Relaxed structures: Aea2 Si2CN4(100) on P42/mnm MgF2(100)

2 cells of Si2CN4(100) on 5 of MgF2(100), with [011] along [012]; the film is strained by +3.1% and −0.1% in the plane and −1.8% along its normal. The learned potential PET-MAD placed the film on the substrate, for up to three pairs of terminations. DFT then relaxed up to 6 Å on each side of the interface, with the rest of the substrate held and the rest of the film rigid, and the same atoms of each slab alone.

The interface (14 C, 80 F, 40 Mg, 56 N and 28 Si atoms), relaxed in r2SCAN+rVV10:
218
Lattice="-6.0533 4.5863 0 -3.0267 -9.1727 0 0 0 50.4" pbc="T T F"
F -3.028 -7.535 7.029
F -6.054 -2.948 7.029
F -3.028 -2.948 7.029
F -6.054 1.638 7.029
F -3.028 1.638 7.029
Mg -4.541 -6.936 8.011
Mg -7.567 -2.35 8.011
Mg -4.541 -2.35 8.011
Mg -1.514 -2.35 8.011
Mg -4.541 2.237 8.011
F -6.054 -5.865 8.858
F -3.027 -5.865 8.858
F -6.054 -1.279 8.858
F -3.027 -1.279 8.858
F -6.054 3.308 8.858
F -7.567 -3.634 9.471
F -4.541 -3.633 9.471
F -1.514 -3.633 9.471
F -4.541 0.953 9.471
F -1.514 0.953 9.471
Mg -3.027 -9.17 10.349
Mg -6.054 -4.583 10.349
Mg -3.027 -4.583 10.349
Mg -6.054 0.003 10.349
Mg -3.027 0.003 10.349
F -7.567 -5.513 11.237
F -4.54 -5.513 11.237
F -7.567 -0.927 11.237
F -4.54 -0.927 11.237
F -1.514 -0.927 11.237
F -3.027 -7.798 11.758
F -6.053 -3.212 11.758
F -3.027 -3.212 11.758
F -6.053 1.375 11.758
F -3.027 1.375 11.758
Mg -4.54 -6.88 12.659
Mg -7.567 -2.293 12.659
Mg -4.54 -2.293 12.659
Mg -1.513 -2.293 12.659
Mg -4.54 2.293 12.659
F -6.053 -5.975 13.564
F -3.027 -5.975 13.564
F -6.053 -1.388 13.564
F -3.027 -1.388 13.564
F -6.053 3.198 13.564
F -7.567 -3.682 14.047
F -4.54 -3.681 14.047
F -1.513 -3.682 14.047
F -4.54 0.905 14.047
F -1.513 0.905 14.047
Mg -6.053 -4.586 14.952
Mg -3.027 -4.586 14.952
Mg -6.053 0 14.952
Mg -3.027 0 14.952
Mg 0 0 14.952
F -7.567 -5.491 15.857
F -4.54 -5.491 15.857
F -7.567 -0.905 15.857
F -4.54 -0.905 15.857
F -1.513 -0.905 15.857
F -3.027 -7.784 16.34
F -6.053 -3.198 16.34
F -3.027 -3.198 16.34
F -6.053 1.388 16.34
F -3.027 1.388 16.34
Mg -4.54 -6.88 17.245
Mg -7.567 -2.293 17.245
Mg -4.54 -2.293 17.245
Mg -1.513 -2.293 17.245
Mg -4.54 2.293 17.245
F -6.053 -5.975 18.15
F -3.027 -5.975 18.15
F -6.053 -1.388 18.15
F -3.027 -1.388 18.15
F -6.053 3.198 18.15
F -7.567 -3.682 18.634
F -4.54 -3.681 18.634
F -1.513 -3.682 18.634
F -4.54 0.905 18.634
F -1.513 0.905 18.634
Mg -6.053 -4.586 19.538
Mg -3.027 -4.586 19.538
Mg -6.053 0 19.538
Mg -3.027 0 19.538
Mg 0 0 19.538
F -7.576 -5.509 20.429
F -4.531 -5.52 20.419
F -7.559 -0.897 20.429
F -4.54 -0.87 20.507
F -1.525 -0.913 20.47
F -3.017 -7.8 20.907
F -5.977 -3.137 20.912
F -3.047 1.348 20.925
F -3.061 -3.171 20.981
F -6.081 1.371 20.968
Mg -4.542 -6.948 21.804
Mg -7.528 -2.28 21.785
Mg -4.565 2.272 21.849
Mg -1.537 -2.298 21.899
Mg -4.53 -2.211 21.949
F -6.038 -5.99 22.586
F -3.015 -6.013 22.664
F -6.086 3.222 22.77
F -6.1 -1.363 22.888
F -7.45 -3.772 22.994
F -2.981 -1.383 22.957
F -1.604 -3.811 23.209
F -1.546 0.912 23.307
F -4.553 -3.575 23.369
F -4.501 0.989 23.353
Mg -6.027 -4.726 23.997
Mg -3.126 -4.726 24.104
Mg -8.968 -4.454 24.095
Mg -6.094 0.1 24.279
Mg -2.994 0.043 24.416
F -4.625 -5.659 24.824
F -8.405 -2.668 24.945
F -7.483 -5.288 24.991
F -6.502 1.908 25.078
F -4.608 -0.634 25.233
N -1.05 -0.234 25.803
N -2.01 -4.856 25.876
Si -8.112 -1.894 26.354
Si -0.594 -1.751 26.412
N -4.374 -3.48 26.721
C -5.48 -2.996 26.781
N -6.616 -2.565 26.82
N -3.022 1.348 26.766
C -4.084 1.907 26.976
Si -2.716 -3.852 27.075
Si -1.394 0.844 27.082
N -5.16 2.423 27.175
N -3.409 -6.944 27.322
N -1.904 -2.369 27.328
N -2.66 -4.656 28.618
N -1.192 -0.045 28.595
Si -3.621 -6.075 28.817
Si -2.119 -1.502 28.817
N -5.272 -5.731 29.139
N -3.762 -1.176 29.151
C -6.392 -5.298 29.336
C -4.883 -0.745 29.329
N -7.518 -4.902 29.534
N -6.013 -0.353 29.508
Si -3.023 -8.816 29.811
Si -1.491 -4.235 29.824
N -2.895 -7.109 29.999
N -1.365 -2.523 29.995
N -2.143 -4.805 31.324
N -0.63 -0.219 31.324
Si -2.294 -6.51 31.506
Si -0.781 -1.924 31.506
N -6.786 -2.552 31.864
N -5.273 2.034 31.864
C -5.696 -3.053 32
C -4.183 1.534 32
N -4.609 -3.586 32.133
N -3.095 1 32.133
Si -2.927 -3.78 32.481
Si -1.414 0.806 32.481
N -3.543 -6.899 32.658
N -2.03 -2.313 32.658
N -2.782 -4.606 34.005
N -1.269 -0.019 34.005
Si -3.684 -6.071 34.181
Si -2.171 -1.485 34.181
N -5.362 -5.892 34.535
N -3.849 -1.306 34.535
C -6.443 -5.341 34.663
C -4.93 -0.755 34.663
N -7.537 -4.842 34.812
N -6.024 -0.256 34.812
Si -3.049 -8.803 35.16
Si -1.535 -4.216 35.16
N -2.903 -7.096 35.339
N -1.39 -2.509 35.339
N -2.143 -4.805 36.673
N -0.63 -0.219 36.673
Si -2.294 -6.51 36.854
Si -0.781 -1.924 36.854
N -6.786 -2.552 37.212
N -5.273 2.034 37.212
C -5.696 -3.053 37.348
C -4.183 1.534 37.348
N -4.609 -3.586 37.482
N -3.095 1 37.482
Si -2.927 -3.78 37.829
Si -1.414 0.806 37.829
N -3.543 -6.899 38.007
N -2.03 -2.313 38.007
N -2.771 -4.616 39.343
N -1.257 -0.03 39.343
Si -3.678 -6.073 39.526
Si -2.165 -1.487 39.526
N -5.338 -5.775 39.899
N -3.824 -1.189 39.899
C -6.46 -5.346 40.056
C -4.947 -0.76 40.056
N -7.601 -4.973 40.224
N -6.087 -0.386 40.224
Si -3.063 -8.822 40.524
Si -1.55 -4.235 40.524
N -2.924 -7.106 40.693
N -1.411 -2.52 40.693
N -2.281 -4.78 42.029
N -0.768 -0.194 42.029
Si -2.49 -6.482 42.297
Si -0.977 -1.895 42.297
N -6.961 -2.548 42.65
N -5.448 2.039 42.65
N -4.748 -3.525 42.735
C -5.853 -2.986 42.703
N -3.235 1.061 42.735
C -4.34 1.6 42.703
Si -3.081 -3.471 42.793
Si -1.568 1.115 42.793
N -3.715 -6.833 43.374
N -2.202 -2.247 43.374

The strained slab of Aea2 Si2CN4(100) alone (14 C, 56 N and 28 Si atoms), relaxed in r2SCAN+rVV10:
98
Lattice="-6.0533 4.5863 0 -3.0267 -9.1727 0 0 0 30.72" pbc="T T F"
N -1.978 -4.85 6.643
N -0.464 -0.264 6.643
N -6.71 -2.786 7.232
Si -8.029 -1.776 7.208
N -5.197 1.799 7.232
Si -6.515 2.81 7.208
C -5.523 -3.083 7.309
C -4.01 1.502 7.309
N -4.381 -3.43 7.391
N -2.868 1.154 7.391
Si -2.725 -3.842 7.737
Si -1.212 0.744 7.737
N -3.38 -6.942 8.007
N -1.866 -2.356 8.007
N -2.736 -4.609 9.336
N -1.222 -0.023 9.336
Si -3.647 -6.067 9.508
Si -2.134 -1.481 9.508
N -5.307 -5.769 9.813
N -3.794 -1.182 9.814
C -6.431 -5.341 9.986
C -4.918 -0.754 9.986
N -7.569 -4.955 10.152
N -6.056 -0.369 10.152
Si -3.039 -8.813 10.509
Si -1.526 -4.227 10.509
N -2.893 -7.101 10.689
N -1.379 -2.515 10.689
N -2.144 -4.804 12.021
N -0.631 -0.218 12.021
Si -2.295 -6.51 12.203
Si -0.782 -1.923 12.203
N -6.787 -2.551 12.561
N -5.274 2.035 12.561
C -5.697 -3.052 12.697
C -4.183 1.535 12.697
N -4.61 -3.585 12.831
N -3.096 1.001 12.831
Si -2.928 -3.779 13.178
Si -1.414 0.807 13.178
N -3.544 -6.898 13.355
N -2.031 -2.312 13.355
N -2.783 -4.605 14.702
N -1.27 -0.018 14.702
Si -3.685 -6.07 14.878
Si -2.172 -1.484 14.878
N -5.363 -5.891 15.232
N -3.85 -1.305 15.232
C -6.444 -5.34 15.36
C -4.931 -0.754 15.36
N -7.538 -4.841 15.509
N -6.024 -0.255 15.509
Si -3.05 -8.802 15.857
Si -1.536 -4.215 15.857
N -2.904 -7.095 16.036
N -1.39 -2.509 16.036
N -2.144 -4.804 17.37
N -0.631 -0.218 17.37
Si -2.295 -6.51 17.551
Si -0.782 -1.923 17.551
N -6.787 -2.551 17.909
N -5.274 2.035 17.909
C -5.697 -3.052 18.045
C -4.183 1.535 18.045
N -4.61 -3.585 18.179
N -3.096 1.001 18.179
Si -2.928 -3.779 18.527
Si -1.414 0.807 18.527
N -3.544 -6.898 18.704
N -2.031 -2.312 18.704
N -2.771 -4.615 20.041
N -1.258 -0.029 20.041
Si -3.679 -6.072 20.223
Si -2.166 -1.486 20.223
N -5.338 -5.774 20.596
N -3.825 -1.188 20.596
C -6.461 -5.346 20.753
C -4.948 -0.759 20.753
N -7.602 -4.972 20.921
N -6.088 -0.385 20.921
Si -3.064 -8.821 21.221
Si -1.551 -4.234 21.221
N -2.925 -7.105 21.39
N -1.411 -2.519 21.39
N -2.282 -4.779 22.727
N -0.769 -0.193 22.727
Si -2.491 -6.481 22.994
Si -0.978 -1.894 22.994
N -6.962 -2.547 23.347
N -5.449 2.04 23.347
N -4.749 -3.524 23.432
C -5.854 -2.985 23.4
N -3.236 1.062 23.432
C -4.341 1.601 23.4
Si -3.082 -3.47 23.49
Si -1.569 1.116 23.49
N -3.716 -6.832 24.071
N -2.202 -2.246 24.071
